Relaxed structures from a DFT study of these cases:
- the reaction Sc(HCOO)* + HCOOH(g) → Sc(HCOO)2* + H* (on O) at a top Sc atom (originally bonded to 5 O) on bare bixbyite Sc2O3(111)
- a top Sc atom (originally bonded to 5 O) carrying 1 HCOO (the surface has 1 H on its O atoms) on bare bixbyite Sc2O3(111)
- a top Sc atom (originally bonded to 5 O) carrying 2 HCOO (the surface has 2 H on its O atoms) on bare bixbyite Sc2O3(111)

They can include metastable forms and reference structures, such as a clean host or a free molecule. Learned potentials proposed many of the starting structures, and made any amorphous part.

A slab (C2H4O76Sc48), relaxed in r2SCAN+rVV10 with the first 34 atoms held:
130
Lattice="13.8763 0 0 6.9381 12.0172 0 0 0 27.5" pbc="T T F"
O 6.898 2.085 6
O 8.621 4.931 6
O 5.295 5.001 6
O 10.243 1.831 6.31
O 3.403 2.231 6.31
O 7.169 7.955 6.31
O 14.059 1.939 6.417
O 8.526 10.889 6.417
O 19.044 11.206 6.417
O 15.714 4.765 6.463
O 10.146 8.044 6.463
O 15.769 11.226 6.463
Sc 6.938 4.006 6.726
Sc 1.949 0.896 6.787
Sc 12.126 1.24 6.786
Sc 6.74 9.881 6.786
Sc 5.207 1.409 6.898
Sc 10.053 3.804 6.898
Sc 5.555 6.804 6.898
Sc 8.414 1.132 7.011
Sc 13.979 3.92 7.026
Sc 3.711 4.165 7.011
Sc 8.689 6.721 7.011
Sc 10.282 9.968 7.026
Sc 17.368 10.146 7.026
O 13.538 6.071 7.293
Sc 15.597 6.64 7.262
Sc 11.828 7.207 7.261
O 15.726 8.689 7.293
O 12.365 9.275 7.293
Sc 14.204 10.188 7.261
O 12.027 3.328 7.557
O 18.856 8.752 7.557
O 10.745 11.954 7.557
O 6.607 0.084 7.745
O 10.505 5.68 7.735
O 3.706 6.258 7.732
O 5.371 3.08 7.998
O 8.529 3.099 8.002
O 6.917 5.829 7.999
O 12.201 0.878 8.791
O 1.591 1.017 8.779
O 7.042 10.134 8.774
O 14.201 3.924 9.047
O 10.176 9.763 9.042
O 17.243 10.338 9.046
O 3.15 4.01 9.192
O 8.839 7.292 9.194
O 8.836 0.701 9.251
O 15.411 6.773 9.277
O 12.035 7.301 9.275
O 14.177 9.957 9.282
Sc 12.349 2.882 9.587
Sc 13.543 5.865 9.593
Sc 15.894 8.819 9.595
Sc 19.067 9.269 9.561
Sc 12.181 9.359 9.603
Sc 10.203 11.864 9.554
Sc 13.863 0.01 9.738
Sc 6.955 0.008 9.782
Sc 3.464 5.992 9.756
Sc 10.396 6.019 9.776
Sc 1.754 2.736 10
Sc 8.654 2.651 9.988
Sc 4.931 3.205 9.958
Sc 7.251 6.167 9.958
Sc 8.419 9.116 10.017
Sc 10.659 0.125 10.109
O 6.623 2.037 10.298
O 8.777 4.746 10.271
O 5.393 5.238 10.287
O 11.951 4.741 10.366
O 17.648 7.978 10.362
O 12.001 11.298 10.375
O 3.569 1.676 10.533
O 6.608 8.091 10.549
O 10.636 2.197 10.613
O 19.275 11.003 10.708
O 13.79 1.86 10.781
O 8.616 11.169 10.766
O 13.876 6.203 11.556
O 12.28 8.903 11.572
O 15.494 8.997 11.594
O 17.081 5.734 11.811
O 10.297 6.373 11.821
H 6.276 10.534 11.796
O 14.232 11.944 11.849
O 1.944 3.263 12.011
O 8.773 8.732 12.037
O 8.414 2.814 12.174
O 17.107 11.928 12.158
Sc 6.62 1.85 12.325
O 5.086 3.334 12.285
Sc 8.972 4.828 12.292
Sc 5.214 5.374 12.294
O 7.251 5.96 12.286
Sc 3.45 1.887 12.541
Sc 12.097 5.298 12.541
Sc 17.052 7.745 12.458
Sc 12.385 10.9 12.536
Sc 10.413 2.05 12.718
Sc 15.222 5.192 12.656
Sc 6.863 8.036 12.654
Sc 10.744 8.217 12.686
O 6.614 10.288 12.723
Sc 15.527 10.647 12.726
Sc 8.747 10.815 12.739
Sc 14.065 2.143 12.775
Sc 13.847 8.004 12.834
O 5.042 0.799 13.092
O 10.641 4.002 13.094
O 5.045 7.266 13.059
O 1.775 0.816 13.162
O 13.622 4.068 13.242
O 10.581 10.218 13.242
O 12.285 1.212 13.258
Sc 18.724 11.311 13.431
O 15.495 6.994 13.547
O 12.184 7.091 13.569
O 17.268 9.617 13.58
O 13.872 9.926 13.584
O 9.257 1.534 14.496
H 17.377 9.395 14.513
O 7.26 8.611 14.683
O 17.432 11.801 15.14
O 19.631 10.225 15.191
C 9.622 0.661 15.33
C 6.665 9.415 15.466
H 9.114 0.66 16.308
H 7.007 9.39 16.515

A slab (C2H4O76Sc48), relaxed in r2SCAN+rVV10 with the first 34 atoms held:
130
Lattice="13.8763 0 0 6.9381 12.0172 0 0 0 27.5" pbc="T T F"
O 6.898 2.085 6
O 8.621 4.931 6
O 5.295 5.001 6
O 10.243 1.831 6.31
O 3.403 2.231 6.31
O 7.169 7.955 6.31
O 14.059 1.939 6.417
O 8.526 10.889 6.417
O 19.044 11.206 6.417
O 15.714 4.765 6.463
O 10.146 8.044 6.463
O 15.769 11.226 6.463
Sc 6.938 4.006 6.726
Sc 1.949 0.896 6.787
Sc 12.126 1.24 6.786
Sc 6.74 9.881 6.786
Sc 5.207 1.409 6.898
Sc 10.053 3.804 6.898
Sc 5.555 6.804 6.898
Sc 8.414 1.132 7.011
Sc 13.979 3.92 7.026
Sc 3.711 4.165 7.011
Sc 8.689 6.721 7.011
Sc 10.282 9.968 7.026
Sc 17.368 10.146 7.026
O 13.538 6.071 7.293
Sc 15.597 6.64 7.262
Sc 11.828 7.207 7.261
O 15.726 8.689 7.293
O 12.365 9.275 7.293
Sc 14.204 10.188 7.261
O 12.027 3.328 7.557
O 18.856 8.752 7.557
O 10.745 11.954 7.557
O 6.598 0.082 7.743
O 10.505 5.678 7.739
O 3.708 6.262 7.737
O 5.368 3.081 7.998
O 8.524 3.109 7.995
O 6.915 5.833 8.004
O 12.224 0.865 8.78
O 1.584 1.013 8.777
O 7.027 10.137 8.79
O 14.201 3.928 9.042
O 10.177 9.757 9.033
O 17.258 10.331 9.037
O 8.815 0.71 9.212
O 3.152 4.023 9.195
O 8.844 7.283 9.199
O 15.411 6.787 9.287
O 12.033 7.294 9.277
O 14.177 9.963 9.284
Sc 10.21 11.868 9.548
Sc 12.352 2.887 9.583
Sc 13.549 5.868 9.602
Sc 15.886 8.834 9.63
Sc 19.068 9.257 9.563
Sc 12.187 9.355 9.595
Sc 13.883 0.02 9.736
Sc 6.931 0.03 9.793
Sc 3.463 5.997 9.764
Sc 10.4 6.007 9.783
Sc 10.634 0.142 10.004
Sc 1.757 2.748 9.991
Sc 8.619 2.654 9.985
Sc 4.945 3.199 9.968
Sc 7.253 6.157 9.961
Sc 8.439 9.103 10.02
O 6.619 2.046 10.314
O 8.773 4.744 10.272
O 5.395 5.241 10.305
O 11.961 4.734 10.374
O 17.652 7.99 10.371
O 11.994 11.284 10.363
O 3.56 1.688 10.515
O 10.63 2.201 10.578
O 6.621 8.086 10.565
O 13.79 1.859 10.772
O 19.273 11.012 10.779
O 8.64 11.163 10.761
O 13.887 6.188 11.568
O 12.299 8.889 11.565
O 15.512 9.038 11.634
H 6.564 10.396 11.692
O 17.082 5.756 11.827
O 10.313 6.323 11.845
O 14.198 11.946 11.852
O 1.92 3.276 11.992
O 8.83 8.694 12.024
O 17.092 11.899 11.967
O 8.443 2.787 12.144
O 5.06 3.34 12.308
Sc 8.984 4.784 12.297
Sc 5.205 5.378 12.31
O 7.263 5.933 12.316
Sc 6.592 1.842 12.445
Sc 3.433 1.91 12.526
Sc 17.052 7.78 12.476
Sc 12.389 10.879 12.521
Sc 10.365 1.972 12.649
Sc 12.103 5.264 12.56
O 6.768 10.211 12.641
Sc 15.227 5.198 12.674
Sc 6.912 7.992 12.67
Sc 10.778 8.181 12.686
Sc 8.835 10.818 12.736
Sc 14.053 2.137 12.767
Sc 13.873 8.022 12.841
Sc 15.513 10.753 12.797
Sc 18.82 11.236 12.939
O 4.954 0.754 13.011
O 5.059 7.299 13.05
O 10.647 3.919 13.106
O 1.759 0.814 13.151
O 12.256 1.146 13.165
O 13.631 4.052 13.271
O 10.617 10.164 13.28
O 15.51 7.01 13.561
O 12.214 7.063 13.571
O 17.305 9.743 13.559
O 13.867 9.934 13.599
O 9.144 0.781 14.223
H 17.596 9.538 14.456
O 7.214 1.861 14.55
O 7.101 8.71 14.714
C 8.271 1.354 14.959
O 19.492 10.407 14.952
C 6.47 9.588 15.372
H 8.48 1.396 16.04
H 6.707 9.636 16.449

A slab (C2H4O76Sc48), relaxed in r2SCAN+rVV10 with the first 34 atoms held:
130
Lattice="13.8763 0 0 6.9381 12.0172 0 0 0 27.5" pbc="T T F"
O 6.898 2.085 6
O 8.621 4.931 6
O 5.295 5.001 6
O 10.243 1.831 6.31
O 3.403 2.231 6.31
O 7.169 7.955 6.31
O 14.059 1.939 6.417
O 8.526 10.889 6.417
O 19.044 11.206 6.417
O 15.714 4.765 6.463
O 10.146 8.044 6.463
O 15.769 11.226 6.463
Sc 6.938 4.006 6.726
Sc 1.949 0.896 6.787
Sc 12.126 1.24 6.786
Sc 6.74 9.881 6.786
Sc 5.207 1.409 6.898
Sc 10.053 3.804 6.898
Sc 5.555 6.804 6.898
Sc 8.414 1.132 7.011
Sc 13.979 3.92 7.026
Sc 3.711 4.165 7.011
Sc 8.689 6.721 7.011
Sc 10.282 9.968 7.026
Sc 17.368 10.146 7.026
O 13.538 6.071 7.293
Sc 15.597 6.64 7.262
Sc 11.828 7.207 7.261
O 15.726 8.689 7.293
O 12.365 9.275 7.293
Sc 14.204 10.188 7.261
O 12.027 3.328 7.557
O 18.856 8.752 7.557
O 10.745 11.954 7.557
O 6.608 0.082 7.743
O 10.505 5.683 7.732
O 3.709 6.26 7.733
O 5.37 3.082 7.997
O 8.525 3.102 7.997
O 6.92 5.823 7.989
O 12.205 0.877 8.794
O 1.588 1.005 8.786
O 7.042 10.123 8.782
O 14.205 3.926 9.044
O 17.243 10.339 9.044
O 10.171 9.761 9.051
O 8.836 0.704 9.24
O 3.149 4.012 9.192
O 8.836 7.296 9.2
O 15.417 6.776 9.279
O 12.039 7.304 9.271
O 14.183 9.957 9.283
Sc 19.052 9.284 9.545
Sc 12.352 2.881 9.584
Sc 13.548 5.867 9.593
Sc 15.896 8.819 9.604
Sc 12.188 9.364 9.599
Sc 10.18 11.852 9.576
Sc 6.954 0.009 9.779
Sc 13.874 0 9.778
Sc 3.468 5.992 9.756
Sc 10.406 6.027 9.77
Sc 7.264 6.137 9.932
Sc 1.752 2.735 10
Sc 8.651 2.652 9.978
Sc 4.924 3.196 9.956
Sc 8.43 9.141 10.037
Sc 10.657 0.138 10.101
O 6.62 2.034 10.292
O 8.791 4.748 10.252
O 5.395 5.23 10.281
O 11.96 4.747 10.367
O 17.662 7.981 10.368
O 12.004 11.3 10.367
O 3.563 1.671 10.531
O 6.599 8.073 10.527
O 10.629 2.214 10.595
O 19.262 11.003 10.716
O 13.794 1.871 10.782
O 8.584 11.145 10.807
O 13.888 6.211 11.556
O 12.306 8.902 11.562
O 15.516 9.006 11.604
O 17.096 5.741 11.814
O 10.304 6.387 11.809
H 6.156 10.395 11.815
O 14.241 11.947 11.844
O 1.95 3.275 12.007
O 8.738 8.703 12.1
O 17.089 11.965 12.14
O 8.408 2.837 12.152
Sc 6.623 1.851 12.321
O 5.084 3.326 12.28
Sc 8.982 4.838 12.274
Sc 5.209 5.349 12.292
O 7.25 5.947 12.256
Sc 3.44 1.868 12.54
Sc 12.107 5.311 12.54
Sc 17.074 7.749 12.474
Sc 6.826 8.008 12.508
Sc 12.395 10.906 12.524
Sc 10.398 2.076 12.701
Sc 15.231 5.201 12.658
Sc 10.757 8.229 12.675
O 6.476 10.131 12.744
Sc 15.548 10.662 12.736
Sc 14.071 2.165 12.775
Sc 13.861 8.018 12.833
Sc 8.707 10.789 12.906
O 5.049 0.801 13.088
O 10.64 4.024 13.089
O 5.068 7.234 13.11
O 1.762 0.833 13.153
O 12.265 1.269 13.217
O 10.598 10.225 13.19
O 13.631 4.091 13.251
Sc 18.724 11.379 13.424
O 15.512 7.006 13.549
O 12.191 7.106 13.565
O 17.32 9.618 13.574
O 13.889 9.935 13.584
O 9.205 1.618 14.483
H 17.323 9.437 14.522
O 8.07 10.223 14.889
O 17.237 11.769 15.042
O 19.853 10.995 15.232
C 9.474 0.668 15.264
C 7.042 10.438 15.585
H 8.921 0.626 16.217
H 7.089 10.09 16.632

A slab (C2H4O76Sc48), relaxed in r2SCAN+rVV10 with the first 34 atoms held:
130
Lattice="13.8763 0 0 6.9381 12.0172 0 0 0 27.5" pbc="T T F"
O 6.898 2.085 6
O 8.621 4.931 6
O 5.295 5.001 6
O 10.243 1.831 6.31
O 3.403 2.231 6.31
O 7.169 7.955 6.31
O 14.059 1.939 6.417
O 8.526 10.889 6.417
O 19.044 11.206 6.417
O 15.714 4.765 6.463
O 10.146 8.044 6.463
O 15.769 11.226 6.463
Sc 6.938 4.006 6.726
Sc 1.949 0.896 6.787
Sc 12.126 1.24 6.786
Sc 6.74 9.881 6.786
Sc 5.207 1.409 6.898
Sc 10.053 3.804 6.898
Sc 5.555 6.804 6.898
Sc 8.414 1.132 7.011
Sc 13.979 3.92 7.026
Sc 3.711 4.165 7.011
Sc 8.689 6.721 7.011
Sc 10.282 9.968 7.026
Sc 17.368 10.146 7.026
O 13.538 6.071 7.293
Sc 15.597 6.64 7.262
Sc 11.828 7.207 7.261
O 15.726 8.689 7.293
O 12.365 9.275 7.293
Sc 14.204 10.188 7.261
O 12.027 3.328 7.557
O 18.856 8.752 7.557
O 10.745 11.954 7.557
O 6.607 0.082 7.743
O 10.505 5.683 7.732
O 3.709 6.26 7.732
O 5.371 3.082 7.996
O 8.524 3.103 7.996
O 6.921 5.823 7.988
O 12.208 0.875 8.794
O 1.586 1.003 8.787
O 7.037 10.126 8.786
O 14.206 3.927 9.043
O 17.245 10.339 9.044
O 10.17 9.761 9.052
O 8.834 0.705 9.236
O 3.149 4.011 9.19
O 8.836 7.297 9.2
O 15.418 6.777 9.279
O 12.039 7.304 9.271
O 14.183 9.956 9.282
Sc 19.051 9.286 9.547
Sc 12.353 2.883 9.583
Sc 13.549 5.867 9.593
Sc 15.895 8.82 9.606
Sc 12.188 9.364 9.6
Sc 10.179 11.851 9.577
Sc 6.956 0.007 9.781
Sc 13.874 0.001 9.782
Sc 3.469 5.991 9.754
Sc 10.406 6.028 9.77
Sc 7.264 6.137 9.931
Sc 1.752 2.734 9.998
Sc 8.649 2.653 9.976
Sc 4.924 3.194 9.954
Sc 8.43 9.14 10.039
Sc 10.654 0.142 10.095
O 6.619 2.032 10.291
O 8.792 4.749 10.251
O 5.396 5.229 10.279
O 11.961 4.748 10.366
O 17.662 7.98 10.366
O 12.004 11.3 10.368
O 3.563 1.671 10.529
O 6.599 8.072 10.527
O 10.628 2.22 10.587
O 19.258 11.007 10.733
O 13.795 1.873 10.781
O 8.584 11.145 10.809
O 13.89 6.212 11.555
O 12.308 8.903 11.562
O 15.517 9.006 11.605
O 17.096 5.736 11.81
O 10.306 6.388 11.808
H 6.18 10.382 11.813
O 14.241 11.946 11.848
O 1.95 3.275 12.006
O 8.74 8.7 12.102
O 17.077 11.974 12.124
O 8.408 2.836 12.152
Sc 6.623 1.85 12.319
O 5.084 3.324 12.277
Sc 8.984 4.837 12.273
Sc 5.21 5.345 12.289
O 7.251 5.944 12.254
Sc 3.441 1.868 12.539
Sc 12.109 5.314 12.537
Sc 17.075 7.744 12.469
Sc 6.829 8 12.508
Sc 12.397 10.905 12.526
Sc 10.401 2.081 12.697
Sc 15.232 5.2 12.657
Sc 10.76 8.228 12.676
O 6.492 10.124 12.744
Sc 15.553 10.662 12.746
Sc 14.072 2.166 12.774
Sc 13.865 8.018 12.832
Sc 8.709 10.79 12.911
O 5.049 0.801 13.089
O 10.643 4.027 13.085
O 5.07 7.228 13.108
O 1.763 0.835 13.151
O 12.264 1.27 13.204
O 10.6 10.223 13.195
O 13.632 4.091 13.25
Sc 18.723 11.375 13.376
O 15.514 7.004 13.547
O 17.341 9.608 13.544
O 12.193 7.106 13.565
O 13.891 9.934 13.586
O 9.236 1.659 14.502
H 17.358 9.446 14.495
O 8.056 10.282 14.903
O 17.171 11.735 14.977
C 9.463 0.67 15.245
O 19.819 11.016 15.209
C 7.019 10.495 15.585
H 8.921 0.624 16.204
H 7.067 10.183 16.643

A slab (C2H4O76Sc48), relaxed in r2SCAN+rVV10 with the first 34 atoms held:
130
Lattice="13.8763 0 0 6.9381 12.0172 0 0 0 27.5" pbc="T T F"
O 6.898 2.085 6
O 8.621 4.931 6
O 5.295 5.001 6
O 10.243 1.831 6.31
O 3.403 2.231 6.31
O 7.169 7.955 6.31
O 14.059 1.939 6.417
O 8.526 10.889 6.417
O 19.044 11.206 6.417
O 15.714 4.765 6.463
O 10.146 8.044 6.463
O 15.769 11.226 6.463
Sc 6.938 4.006 6.726
Sc 1.949 0.896 6.787
Sc 12.126 1.24 6.786
Sc 6.74 9.881 6.786
Sc 5.207 1.409 6.898
Sc 10.053 3.804 6.898
Sc 5.555 6.804 6.898
Sc 8.414 1.132 7.011
Sc 13.979 3.92 7.026
Sc 3.711 4.165 7.011
Sc 8.689 6.721 7.011
Sc 10.282 9.968 7.026
Sc 17.368 10.146 7.026
O 13.538 6.071 7.293
Sc 15.597 6.64 7.262
Sc 11.828 7.207 7.261
O 15.726 8.689 7.293
O 12.365 9.275 7.293
Sc 14.204 10.188 7.261
O 12.027 3.328 7.557
O 18.856 8.752 7.557
O 10.745 11.954 7.557
O 6.598 0.074 7.722
O 3.707 6.274 7.713
O 10.495 5.68 7.752
O 5.379 3.084 7.983
O 8.528 3.111 7.995
O 6.913 5.82 8.002
O 12.221 0.847 8.789
O 1.581 0.992 8.774
O 7.026 10.126 8.801
O 14.186 3.938 9.042
O 10.163 9.764 9.047
O 17.292 10.343 9.046
O 8.827 0.703 9.183
O 3.157 4.032 9.159
O 8.83 7.279 9.224
O 15.409 6.811 9.287
O 12.038 7.295 9.29
O 14.171 9.96 9.281
Sc 12.347 2.896 9.593
Sc 15.89 8.846 9.642
Sc 19.082 9.259 9.579
Sc 12.169 9.357 9.598
Sc 10.211 11.907 9.564
Sc 6.932 0.005 9.745
Sc 13.576 5.872 9.67
Sc 3.474 6.012 9.737
Sc 0.014 0.007 9.773
Sc 10.401 6.021 9.791
Sc 7.216 6.103 9.95
Sc 10.627 0.162 9.968
Sc 1.761 2.748 9.958
Sc 8.638 2.658 9.962
Sc 4.931 3.208 9.956
Sc 8.42 9.111 10.037
O 6.646 2.021 10.239
O 8.77 4.736 10.285
O 5.346 5.266 10.341
O 11.96 4.741 10.412
O 17.657 8.013 10.355
O 11.993 11.301 10.362
O 3.554 1.72 10.554
O 10.601 2.208 10.583
O 6.618 8.035 10.563
O 13.769 1.851 10.752
O 8.635 11.183 10.779
O 19.386 10.961 10.899
O 13.913 6.176 11.636
O 12.266 8.914 11.574
O 15.531 9.071 11.652
O 17.007 5.821 11.75
O 14.178 11.938 11.794
O 15.714 3.304 11.881
O 10.278 6.364 11.86
O 17.108 11.874 11.911
O 5.185 3.304 12.106
O 8.725 8.783 12.087
O 8.4 2.793 12.185
Sc 6.597 1.834 12.281
Sc 8.99 4.789 12.304
Sc 4.994 5.299 12.421
O 7.213 5.851 12.364
Sc 17.012 7.78 12.441
Sc 12.369 10.933 12.524
Sc 12.146 5.278 12.583
Sc 6.908 7.799 12.585
Sc 10.298 1.971 12.706
Sc 3.451 2.15 12.657
Sc 14.073 2.198 12.734
Sc 10.759 8.205 12.693
Sc 8.876 10.928 12.735
Sc 13.88 8.026 12.832
Sc 15.467 10.863 12.836
Sc 18.837 11.359 12.804
Sc 15.356 5.14 12.853
O 5.025 7.305 13.044
O 4.984 0.846 13.071
O 12.25 1.209 13.108
O 10.64 3.922 13.105
O 1.785 0.907 13.172
O 13.652 4.073 13.345
O 10.601 10.219 13.286
O 12.192 7.103 13.579
O 15.524 7.065 13.599
O 17.321 9.698 13.647
O 13.841 9.975 13.59
O 6.869 10.295 13.568
O 3.364 4.168 13.863
O 9.101 0.614 14.037
O 7.252 8.452 14.736
C 7.078 9.668 14.694
H 3.469 4.215 14.817
H 8.863 0.798 14.949
C 17.72 9.893 14.867
O 18.526 10.783 15.124
H 17.302 9.233 15.64
H 7.116 10.277 15.606

A slab (C2H4O76Sc48), relaxed in r2SCAN+rVV10 with the first 34 atoms held:
130
Lattice="13.8763 0 0 6.9381 12.0172 0 0 0 27.5" pbc="T T F"
O 6.898 2.085 6
O 8.621 4.931 6
O 5.295 5.001 6
O 10.243 1.831 6.31
O 3.403 2.231 6.31
O 7.169 7.955 6.31
O 14.059 1.939 6.417
O 8.526 10.889 6.417
O 19.044 11.206 6.417
O 15.714 4.765 6.463
O 10.146 8.044 6.463
O 15.769 11.226 6.463
Sc 6.938 4.006 6.726
Sc 1.949 0.896 6.787
Sc 12.126 1.24 6.786
Sc 6.74 9.881 6.786
Sc 5.207 1.409 6.898
Sc 10.053 3.804 6.898
Sc 5.555 6.804 6.898
Sc 8.414 1.132 7.011
Sc 13.979 3.92 7.026
Sc 3.711 4.165 7.011
Sc 8.689 6.721 7.011
Sc 10.282 9.968 7.026
Sc 17.368 10.146 7.026
O 13.538 6.071 7.293
Sc 15.597 6.64 7.262
Sc 11.828 7.207 7.261
O 15.726 8.689 7.293
O 12.365 9.275 7.293
Sc 14.204 10.188 7.261
O 12.027 3.328 7.557
O 18.856 8.752 7.557
O 10.745 11.954 7.557
O 6.595 0.077 7.708
O 10.501 5.681 7.735
O 3.712 6.261 7.734
O 5.385 3.07 8.009
O 8.525 3.109 8
O 6.916 5.821 7.991
O 12.207 0.847 8.808
O 1.577 0.997 8.778
O 7.005 10.148 8.809
O 14.213 3.944 9.032
O 10.141 9.758 9.031
O 17.273 10.35 9.06
O 8.82 0.71 9.209
O 3.177 4.024 9.188
O 8.831 7.291 9.198
O 15.42 6.789 9.287
O 12.031 7.298 9.266
O 14.164 9.958 9.271
Sc 10.185 11.867 9.539
Sc 12.354 2.891 9.586
Sc 13.556 5.875 9.586
Sc 19.056 9.277 9.587
Sc 12.17 9.36 9.574
Sc 6.908 0.028 9.746
Sc 15.878 8.848 9.665
Sc 13.862 0.016 9.799
Sc 3.47 5.998 9.758
Sc 10.403 6.021 9.77
Sc 7.253 6.128 9.925
Sc 10.607 0.173 10.045
Sc 8.634 2.657 9.994
Sc 1.779 2.752 9.969
Sc 4.979 3.177 9.982
Sc 8.402 9.122 10.02
O 8.778 4.748 10.263
O 5.4 5.22 10.312
O 11.962 11.282 10.323
O 6.653 2.025 10.355
O 11.964 4.754 10.37
O 17.657 7.995 10.375
O 3.579 1.686 10.509
O 6.61 8.05 10.55
O 10.627 2.235 10.563
O 13.835 1.897 10.733
O 8.61 11.169 10.789
O 19.298 10.982 10.905
O 13.895 6.215 11.549
O 12.246 8.89 11.541
O 15.508 9.043 11.647
O 14.155 11.81 11.719
O 17.092 5.77 11.823
O 10.28 6.393 11.812
O 1.961 3.301 11.973
O 10.091 0.006 12.062
O 8.711 8.784 12.072
O 8.468 2.827 12.191
Sc 8.996 4.807 12.286
Sc 5.171 5.338 12.314
O 7.252 5.905 12.305
O 5.104 3.322 12.358
Sc 6.737 1.678 12.496
Sc 3.496 1.924 12.52
Sc 12.127 5.316 12.536
Sc 17.047 7.815 12.479
Sc 12.364 10.86 12.48
Sc 6.911 7.853 12.579
Sc 10.425 2.085 12.731
Sc 14.119 2.2 12.726
Sc 15.242 5.226 12.656
Sc 10.752 8.195 12.686
Sc 13.879 8.041 12.804
Sc 8.828 10.858 12.754
Sc 15.421 10.861 12.924
Sc 18.756 11.374 12.87
O 4.996 0.739 13.012
O 12.341 1.252 12.951
O 10.669 4.031 13.093
O 5.068 7.292 13.061
O 1.793 0.845 13.157
O 13.651 4.1 13.256
O 10.575 10.193 13.269
O 17.34 9.752 13.528
O 15.511 7.026 13.556
O 12.19 7.099 13.553
O 13.791 9.899 13.584
O 6.748 10.241 13.588
O 7.902 0.656 13.969
H 17.525 9.626 14.466
H 8.398 1.067 14.683
C 6.863 9.602 14.723
O 7.263 8.44 14.767
O 10.332 1.554 14.868
O 18.451 11.674 15.06
C 10.945 0.678 15.526
H 6.577 10.152 15.629
H 10.978 0.811 16.621

A slab (C2H4O76Sc48), relaxed in r2SCAN+rVV10 with the first 34 atoms held:
130
Lattice="13.8763 0 0 6.9381 12.0172 0 0 0 27.5" pbc="T T F"
O 6.898 2.085 6
O 8.621 4.931 6
O 5.295 5.001 6
O 10.243 1.831 6.31
O 3.403 2.231 6.31
O 7.169 7.955 6.31
O 14.059 1.939 6.417
O 8.526 10.889 6.417
O 19.044 11.206 6.417
O 15.714 4.765 6.463
O 10.146 8.044 6.463
O 15.769 11.226 6.463
Sc 6.938 4.006 6.726
Sc 1.949 0.896 6.787
Sc 12.126 1.24 6.786
Sc 6.74 9.881 6.786
Sc 5.207 1.409 6.898
Sc 10.053 3.804 6.898
Sc 5.555 6.804 6.898
Sc 8.414 1.132 7.011
Sc 13.979 3.92 7.026
Sc 3.711 4.165 7.011
Sc 8.689 6.721 7.011
Sc 10.282 9.968 7.026
Sc 17.368 10.146 7.026
O 13.538 6.071 7.293
Sc 15.597 6.64 7.262
Sc 11.828 7.207 7.261
O 15.726 8.689 7.293
O 12.365 9.275 7.293
Sc 14.204 10.188 7.261
O 12.027 3.328 7.557
O 18.856 8.752 7.557
O 10.745 11.954 7.557
O 6.605 0.076 7.738
O 10.51 5.675 7.743
O 3.707 6.271 7.731
O 5.379 3.082 7.988
O 8.52 3.109 7.989
O 6.924 5.818 7.99
O 12.195 0.871 8.793
O 1.561 0.967 8.782
O 7.015 10.143 8.798
O 14.196 3.919 9.033
O 10.174 9.761 9.048
O 17.241 10.349 9.042
O 8.824 0.713 9.209
O 3.156 4.025 9.157
O 8.856 7.275 9.207
O 15.422 6.783 9.276
O 12.065 7.293 9.29
O 14.181 9.957 9.278
Sc 12.355 2.891 9.57
Sc 15.893 8.809 9.575
Sc 19.069 9.301 9.562
Sc 12.175 9.364 9.587
Sc 10.183 11.877 9.609
Sc 13.595 5.862 9.666
Sc 3.468 5.997 9.763
Sc 10.423 6.023 9.783
Sc 6.927 11.985 9.824
Sc 13.884 12.013 9.775
Sc 1.779 2.718 9.895
Sc 8.617 2.661 9.928
Sc 7.253 6.126 9.943
Sc 10.64 0.163 10.047
Sc 4.923 3.198 9.957
Sc 8.439 9.13 10.039
O 6.645 2.033 10.256
O 8.801 4.724 10.282
O 5.37 5.26 10.292
O 12.006 4.747 10.406
O 17.673 8.009 10.359
O 12.004 11.292 10.384
O 3.569 1.707 10.534
O 6.611 8.05 10.481
O 10.599 2.253 10.56
O 13.721 1.831 10.797
O 19.195 11.037 10.794
O 8.597 11.147 10.809
O 12.288 8.896 11.563
O 15.443 8.905 11.561
O 14.002 6.16 11.655
O 15.733 3.316 11.796
O 17.067 5.816 11.817
O 10.336 6.35 11.834
O 14.231 11.936 11.837
O 8.818 8.648 12.033
O 10.139 0.054 12.111
O 5.157 3.325 12.155
Sc 6.575 1.826 12.278
O 8.393 2.787 12.28
Sc 9.002 4.864 12.287
Sc 5.175 5.347 12.325
O 7.25 5.895 12.263
Sc 17.181 7.863 12.425
Sc 6.865 8.029 12.484
Sc 10.257 2.086 12.588
Sc 12.179 5.283 12.56
Sc 12.366 10.92 12.551
Sc 3.452 2.083 12.679
Sc 14.225 2.221 12.685
Sc 13.808 8.023 12.725
Sc 10.749 8.222 12.689
Sc 15.587 10.596 12.673
Sc 15.419 5.03 12.831
O 6.688 9.97 12.802
Sc 8.66 10.796 12.909
Sc 18.845 10.965 12.918
O 5.011 0.835 13.093
O 1.802 0.894 13.086
O 10.682 3.98 13.058
O 5.094 7.244 13.087
O 10.584 10.195 13.242
O 13.691 4.052 13.345
O 17.372 9.705 13.267
O 12.344 1.336 13.438
O 13.909 9.906 13.547
O 12.22 7.089 13.565
O 15.565 7.067 13.752
O 2.989 3.831 14.005
C 11.826 1.544 14.624
H 15.659 7.281 14.685
O 10.606 1.569 14.776
H 3.11 3.827 14.957
O 7.937 10.805 14.988
O 19.578 11.149 14.977
H 12.513 1.729 15.455
C 6.808 10.874 15.522
H 6.768 10.679 16.609
